Relaxed point defects in Sc3InS6 (R3)

Each is one defect in a periodic cell, named by the atoms that it adds and removes. Nearby atoms may have rearranged, and its site needn't be the most stable one. Unless it was free, the lattice is the bulk crystal's, which may come from another functional.

Co in place of one Sc atom (CoIn5S30Sc14), relaxed in r2SCAN:
50
Lattice="0 -7.5 -5.8754 9.7428 -5.625 0 -3.2476 -9.375 5.8754" pbc="T T T"
Co -0.006 -7.497 -5.756
In 6.54 -11.289 -5.27
S 8.719 -14.671 -4.317
S 8.905 -11.457 -4.302
S 1.849 -7.608 -4.312
S 5.201 -13.189 -4.153
S 2.285 -11.399 -4.147
S 5.488 -9.21 -4.147
Sc 6.498 -14.98 -2.887
Sc 3.238 -9.391 -2.886
Sc 0.002 -3.697 -2.851
Sc 0 -7.479 -2.48
Sc 3.219 -13.146 -2.418
Sc 6.527 -7.463 -2.39
S 7.555 -16.729 -1.274
S 7.709 -9.432 -1.289
S 4.23 -7.616 -1.264
S 1.019 -5.446 -1.256
S 1.026 -16.75 -1.227
S 4.487 -15.018 -1.242
S 0.957 -13.279 -1.192
S 7.508 -13.245 -1.247
S 4.241 -11.123 -1.233
S 1.227 -9.367 -1.248
S -2.123 -15.156 -1.132
Sc 3.239 -16.876 0.018
Sc 6.486 -11.259 0.005
Sc 0.029 -11.233 0.014
Sc 3.234 -5.637 -0.001
In -0.067 -15.005 0.622
In 6.512 -15.004 0.577
In 3.242 -9.381 0.629
In -0.002 -3.69 0.583
S 5.232 -16.912 1.713
S 2.283 -15.134 1.75
S -1.055 -12.903 1.749
S 5.464 -12.947 1.71
S 1.98 -11.315 1.747
S -0.947 -9.514 1.729
S 5.562 -9.513 1.714
S 2.166 -7.319 1.717
S -1.261 -5.667 1.726
Sc 3.295 -13.135 3.059
Sc -0.055 -7.531 3.059
Sc 6.514 -11.294 3.484
Sc -0.036 -11.242 3.507
S 4.264 -11.347 4.639
S 4.448 -14.873 4.737
S 1.255 -13.155 4.659
S -2.335 -11.215 4.73

Co in place of one Sc atom (CoIn5S30Sc14, charge +2), relaxed in r2SCAN:
50
Lattice="0 -7.5 -5.8754 9.7428 -5.625 0 -3.2476 -9.375 5.8754" pbc="T T T"
In 6.278 -11.28 -5.417
S 5.19 -13.234 -4.207
S 2.349 -11.413 -4.213
S 5.476 -9.219 -4.16
S 1.922 -7.535 -4.13
S 8.873 -14.75 -4.014
S 8.453 -11.638 -3.542
Sc 6.503 -14.988 -2.93
Sc 3.238 -9.376 -2.874
Sc 0.086 -3.816 -2.678
Co 0.215 -7.55 -2.616
Sc 3.247 -13.145 -2.431
Sc 6.511 -7.522 -2.401
S 7.834 -12.737 -1.909
S 1.16 -9.25 -1.367
S 1.062 -5.754 -1.399
S 4.259 -18.919 -1.19
S 0.971 -16.755 -1.163
S 7.507 -16.608 -1.216
S 4.607 -14.932 -1.173
S 0.996 -13.232 -1.21
S 4.257 -11.112 -1.241
S 4.271 -7.655 -1.233
S -2.081 -15.007 -1.119
S 7.799 -9.256 -1.023
Sc 0.026 -11.161 -0.074
Sc 3.181 -5.681 -0.065
Sc 3.251 -16.863 -0.034
Sc 6.461 -11.118 0.047
Sc 0.044 -0.169 -0.037
In 3.211 -9.309 0.562
In -0.006 -14.937 0.699
In 6.415 -15.191 0.844
In 0.006 -3.769 0.812
S 5.203 -17.132 1.746
S 2.348 -15.155 1.712
S -1.104 -12.87 1.672
S 5.535 -12.944 1.673
S 1.991 -11.272 1.66
S -0.952 -9.448 1.682
S 2.163 -7.318 1.746
S -1.288 -5.727 1.714
S 5.516 -9.504 1.767
Sc 3.28 -13.12 2.947
Sc -0.016 -7.496 3.103
Sc 0.037 -11.217 3.38
Sc 6.516 -11.239 3.52
S 1.191 -13.202 4.508
S 4.297 -14.849 4.666
S -2.145 -11.479 4.706

Co in place of one Sc atom (CoIn5S30Sc14, charge +4, atomic moments summing to 1.8 μB), loosely relaxed in r2SCAN:
50
Lattice="0 -7.5 -5.8754 9.7428 -5.625 0 -3.2476 -9.375 5.8754" pbc="T T T"
In 6.662 -11.214 -5.276
S 8.555 -14.668 -4.324
S 2.038 -7.649 -4.332
S 9.054 -11.473 -4.178
S 2.269 -11.351 -4.135
S 5.553 -9.175 -4.145
S 5.356 -13.027 -3.982
Co 0.123 -7.659 -3.175
Sc 3.377 -9.313 -2.969
Sc 6.478 -15.034 -2.798
Sc 6.458 -7.477 -2.366
Sc 3.23 -13.045 -2.328
S 0.755 -9.165 -1.532
S 1.065 -16.687 -1.254
S -1.961 -14.971 -1.265
S 7.848 -9.462 -1.253
S 4.296 -18.855 -1.177
S 7.462 -16.711 -1.175
S 4.545 -14.875 -1.171
S 0.986 -13.183 -1.228
S 4.159 -10.978 -1.18
S 4.129 -7.576 -1.224
S 1.055 -2.196 -1.211
S 7.561 -13.254 -1.107
S -0.114 -7.403 -0.974
Sc 3.262 -16.802 -0.024
Sc 6.435 -11.124 0.026
Sc -0.135 -11.355 0.098
Sc 3.584 -5.535 0.185
In 0.056 -14.986 0.587
In 6.491 -14.96 0.808
In 3.34 -9.29 0.763
In -0.076 -3.612 0.802
S 2.223 -7.199 1.632
S 5.45 -12.847 1.709
S 1.958 -11.215 1.66
S -0.923 -9.498 1.737
S 5.619 -9.448 1.746
S -1.24 -5.661 1.655
S 5.194 -16.876 1.752
S 2.311 -15.123 1.754
S -1 -13.006 1.817
Sc 6.439 -18.63 2.885
Sc 3.23 -13.053 2.985
Sc 0.041 -7.459 3.009
Sc 0.048 -11.224 3.5
Sc 6.525 -11.243 3.483
S 4.265 -14.82 4.618
S 1.266 -13.087 4.667
Sc -3.176 -9.404 5.605

Co in place of one Sc atom (CoIn5S30Sc14, charge -2, atomic moments summing to 2 μB), relaxed in r2SCAN:
50
Lattice="0 -7.5 -5.8754 9.7428 -5.625 0 -3.2476 -9.375 5.8754" pbc="T T T"
Co -0.015 -7.509 -5.688
In 6.558 -11.278 -5.258
S 8.635 -14.781 -4.252
S 1.978 -7.638 -4.255
S 5.213 -13.191 -4.155
S 8.869 -11.327 -4.241
S 5.478 -9.194 -4.152
S 2.293 -11.394 -4.14
Sc 6.532 -15.001 -2.885
Sc 3.235 -9.352 -2.877
Sc 0.001 -3.734 -2.827
Sc -0.009 -7.486 -2.654
Sc 3.245 -13.144 -2.43
Sc 6.525 -7.429 -2.386
S 7.514 -13.245 -1.251
S 1.219 -9.366 -1.251
S 7.683 -9.403 -1.26
S 1.009 -5.513 -1.251
S 1.037 -16.757 -1.244
S 7.539 -16.75 -1.237
S -2.054 -15.07 -1.203
S 4.479 -15.021 -1.229
S 1.012 -13.253 -1.2
S 4.261 -11.127 -1.229
S 4.249 -7.615 -1.22
Sc 3.239 -16.881 0.026
Sc 6.501 -11.261 0.001
Sc 0.034 -11.229 0.014
Sc 3.217 -5.628 -0.003
In -0.072 -15.027 0.602
In 6.506 -14.993 0.583
In 3.234 -9.389 0.619
In 0.004 -3.684 0.559
S 5.23 -16.905 1.719
S 2.276 -15.121 1.735
S -1.049 -12.921 1.727
S 5.451 -12.939 1.71
S 1.974 -11.315 1.739
S -0.944 -9.501 1.72
S 5.549 -9.521 1.717
S 2.183 -7.318 1.72
S -1.255 -5.668 1.718
Sc 3.272 -13.156 3.089
Sc -0.06 -7.502 3.082
Sc -0.082 -11.262 3.498
Sc 6.535 -11.304 3.481
S 4.261 -11.337 4.637
S 4.331 -14.851 4.685
S 1.222 -13.13 4.673
S -2.295 -11.318 4.682

Co in place of one Sc atom (CoIn5S30Sc14, charge -1, atomic moments summing to 2.8 μB), loosely relaxed in r2SCAN:
50
Lattice="0 -7.5 -5.8754 9.7428 -5.625 0 -3.2476 -9.375 5.8754" pbc="T T T"
Co 9.735 -13.13 -5.855
In 6.554 -11.275 -5.254
S 8.664 -14.757 -4.237
S 5.217 -13.183 -4.156
S 8.871 -11.367 -4.227
S 5.472 -9.202 -4.151
S 1.951 -7.618 -4.237
S 2.29 -11.391 -4.143
Sc 6.518 -14.994 -2.878
Sc 3.239 -9.363 -2.872
Sc -0.002 -3.737 -2.837
Sc -0.002 -7.488 -2.532
Sc 3.24 -13.138 -2.424
Sc 6.508 -7.458 -2.401
S 1.023 -16.752 -1.234
S 7.533 -16.742 -1.24
S -2.048 -15.054 -1.201
S 4.48 -15.018 -1.229
S 1 -13.261 -1.205
S 7.512 -13.244 -1.24
S 4.258 -11.123 -1.227
S 1.22 -9.374 -1.245
S 7.702 -9.395 -1.246
S 4.242 -7.618 -1.228
S 1.011 -5.498 -1.243
Sc 3.237 -16.879 0.016
Sc 6.498 -11.254 0.002
Sc 0.024 -11.241 0.01
Sc 3.23 -5.624 -0.002
In -0.06 -15.027 0.614
In 6.501 -14.999 0.597
In 3.24 -9.382 0.622
In -0.001 -3.685 0.588
S 5.224 -16.917 1.72
S 2.277 -15.13 1.737
S -1.048 -12.926 1.727
S 5.451 -12.939 1.711
S 1.978 -11.311 1.735
S -0.944 -9.506 1.716
S 5.551 -9.514 1.722
S 2.187 -7.314 1.718
S -1.257 -5.662 1.721
Sc 3.265 -13.144 3.065
Sc -0.044 -7.505 3.059
Sc -0.05 -11.257 3.482
Sc 6.519 -11.285 3.471
S 4.258 -11.355 4.645
S 4.321 -14.865 4.681
S 1.229 -13.131 4.664
S -2.282 -11.328 4.678

Co in place of one Sc atom (CoIn5S30Sc14, charge +1, atomic moments summing to 1 μB), relaxed in r2SCAN:
50
Lattice="0 -7.5 -5.8754 9.7428 -5.625 0 -3.2476 -9.375 5.8754" pbc="T T T"
In 6.504 -11.291 -5.23
S 5.212 -13.206 -4.174
S 2.3 -11.399 -4.195
S 8.757 -14.691 -4.062
S 8.862 -11.487 -4.065
S 5.454 -9.206 -4.145
S 1.869 -7.525 -4.057
Sc 6.517 -14.961 -2.821
Sc 3.209 -9.368 -2.85
Sc 0.044 -3.801 -2.807
Co -0.011 -7.494 -2.544
Sc 3.248 -13.123 -2.439
Sc 6.49 -7.513 -2.407
S 7.766 -13.165 -1.397
S 1.063 -9.201 -1.416
S 0.959 -5.708 -1.369
S 4.283 -18.915 -1.176
S 0.974 -16.747 -1.155
S 7.506 -16.72 -1.206
S -2.01 -15.004 -1.205
S 4.533 -14.968 -1.188
S 1.018 -13.222 -1.222
S 4.231 -11.095 -1.221
S 4.241 -7.651 -1.208
S 7.766 -9.335 -1.142
Sc 0.038 -11.162 -0.066
Sc 3.181 -5.639 -0.07
Sc 3.249 -16.883 0.008
Sc 6.546 -11.283 -0.043
In 6.486 -15.105 0.703
In -0.034 -14.962 0.679
In 3.359 -9.332 0.674
In -0.034 -3.704 0.712
S 5.209 -17.007 1.746
S 2.296 -15.143 1.734
S -1.055 -12.87 1.681
S 5.501 -12.949 1.672
S 2.002 -11.252 1.683
S -0.927 -9.47 1.696
S 5.644 -9.506 1.722
S 2.199 -7.32 1.708
S -1.246 -5.691 1.716
Sc 3.256 -13.121 3.012
Sc 0.016 -7.486 3.063
Sc 0.014 -11.245 3.432
Sc 6.513 -11.247 3.457
S 4.277 -14.87 4.645
S 1.225 -13.149 4.605
S -2.205 -11.445 4.697
Sc -3.229 -9.389 5.855

Co in place of one Sc atom (CoIn5S30Sc14, charge +3, atomic moments summing to 0.9 μB), relaxed in r2SCAN:
50
Lattice="0 -7.5 -5.8754 9.7428 -5.625 0 -3.2476 -9.375 5.8754" pbc="T T T"
In 6.286 -11.271 -5.453
S 5.206 -13.214 -4.191
S 2.341 -11.43 -4.224
S 5.498 -9.231 -4.161
S 1.922 -7.57 -4.157
S 8.852 -14.685 -4.008
S 8.467 -11.599 -3.562
Sc 6.481 -14.995 -2.919
Sc 3.276 -9.403 -2.886
Sc 0.068 -3.773 -2.699
Co 0.251 -7.51 -2.592
Sc 3.237 -13.151 -2.417
Sc 6.525 -7.526 -2.401
S 7.848 -12.705 -1.945
S 1.112 -5.842 -1.478
S 1.17 -9.248 -1.388
S 0.967 -16.76 -1.16
S 7.51 -16.605 -1.223
S 4.6 -14.93 -1.173
S 0.985 -13.234 -1.216
S 4.254 -11.12 -1.239
S 4.282 -7.67 -1.243
S -2.076 -15.009 -1.13
S 1.125 -2.14 -1.149
S 7.843 -9.252 -0.994
Sc 0.016 -11.17 -0.071
Sc 0.05 -0.174 -0.101
Sc 3.254 -16.867 -0.042
Sc 3.261 -5.702 -0.031
Sc 6.459 -11.098 0.051
In 3.212 -9.315 0.571
In 0.01 -14.945 0.677
In 6.417 -15.185 0.839
In -0.025 -3.693 0.934
S 5.209 -17.127 1.741
S 2.35 -15.168 1.71
S -1.111 -12.904 1.69
S 5.549 -12.938 1.663
S 1.984 -11.277 1.651
S -0.952 -9.461 1.679
S 2.156 -7.311 1.718
S -1.272 -5.725 1.696
S 5.513 -9.501 1.767
Sc 3.285 -13.123 2.919
Sc -0.019 -7.506 3.095
Sc 0.038 -11.225 3.383
Sc 6.516 -11.244 3.516
S 1.188 -13.223 4.494
S 4.298 -14.849 4.655
S 4.254 -11.419 4.666

Mg in place of one Sc atom (In5MgS30Sc14, charge -1), relaxed in r2SCAN:
50
Lattice="0 -7.5 -5.8754 9.7428 -5.625 0 -3.2476 -9.375 5.8754" pbc="T T T"
In 6.537 -11.275 -5.258
S 8.669 -14.807 -4.166
S 5.221 -13.188 -4.154
S 8.823 -11.352 -4.166
S 5.465 -9.196 -4.16
S 1.988 -7.591 -4.172
S 2.302 -11.386 -4.146
Sc 6.514 -15.003 -2.859
Sc 3.245 -9.362 -2.865
Sc 0 -3.747 -2.839
Sc -0.003 -7.495 -2.509
Sc 3.248 -13.129 -2.428
Sc 6.494 -7.469 -2.419
S 1.02 -16.75 -1.24
S 7.512 -16.751 -1.219
S -2.014 -15.01 -1.231
S 4.475 -15.012 -1.225
S 1.017 -13.25 -1.217
S 7.507 -13.249 -1.222
S 4.27 -11.12 -1.228
S 1.226 -9.379 -1.233
S 7.706 -9.371 -1.229
S 4.251 -7.624 -1.215
S 1.005 -5.511 -1.227
Sc 3.243 -16.881 0.001
Sc 0.011 -11.249 -0.002
Sc 6.505 -11.247 -0.005
Sc 3.234 -5.621 -0.007
In -0.048 -15.025 0.604
In 6.497 -14.995 0.613
In 3.239 -9.38 0.613
In 0.005 -3.698 0.597
S 5.224 -16.92 1.72
S 2.277 -15.131 1.714
S -1.046 -12.935 1.713
S 5.449 -12.935 1.714
S 1.976 -11.312 1.727
S -0.945 -9.503 1.718
S 5.544 -9.514 1.727
S 2.196 -7.312 1.718
S -1.257 -5.662 1.711
Sc 3.247 -13.144 3.044
Sc -0.024 -7.488 3.038
Sc -0.038 -11.26 3.462
Sc 6.513 -11.27 3.458
S 4.258 -11.371 4.648
S 4.256 -14.862 4.651
S 1.219 -13.126 4.658
S -2.254 -11.376 4.658
Mg 6.487 -14.996 5.843

Mg in place of one Sc atom (In5MgS30Sc14, charge +1), relaxed in r2SCAN:
50
Lattice="0 -7.5 -5.8754 9.7428 -5.625 0 -3.2476 -9.375 5.8754" pbc="T T T"
Sc 0.013 -7.614 -5.807
In 6.307 -11.246 -5.355
S 5.173 -13.246 -4.221
S 2.361 -11.402 -4.168
S 5.424 -9.148 -4.204
S 8.825 -14.888 -4.099
S 1.998 -7.521 -4.15
S 8.369 -11.534 -3.699
Sc 6.543 -14.99 -2.976
Sc 3.271 -9.397 -2.877
Sc 0.024 -3.729 -2.687
Sc 3.256 -13.145 -2.437
Sc 6.468 -7.479 -2.418
Mg 0.323 -7.598 -2.304
S 7.652 -12.625 -2.049
S 4.301 -11.142 -1.25
S 4.284 -18.9 -1.194
S 1.022 -16.762 -1.24
S 7.526 -16.615 -1.223
S 4.634 -14.93 -1.196
S 0.997 -13.278 -1.211
S 1.298 -9.489 -1.2
S 4.24 -7.648 -1.236
S 1.011 -5.476 -1.178
S -2.078 -15.007 -1.138
S 7.726 -9.245 -1.118
Sc 3.259 -16.84 -0.06
Sc 0.004 -11.277 -0.007
Sc 6.489 -11.134 -0.024
Sc 3.218 -5.676 -0.029
In 3.206 -9.387 0.601
In 0.013 -14.988 0.655
In 0.041 -3.824 0.711
In 6.424 -15.17 0.823
S 5.183 -17.092 1.724
S 2.36 -15.118 1.682
S -1.104 -12.934 1.715
S 5.526 -12.939 1.662
S 1.987 -11.336 1.724
S -0.947 -9.474 1.672
S 5.525 -9.512 1.734
S 2.174 -7.334 1.739
S -1.291 -5.752 1.686
Sc 3.296 -13.13 2.992
Sc -0.024 -7.512 3.072
Sc 0.014 -11.244 3.415
Sc 6.529 -11.238 3.486
S 1.208 -13.187 4.565
S 4.292 -14.851 4.668
S -2.203 -11.349 4.656
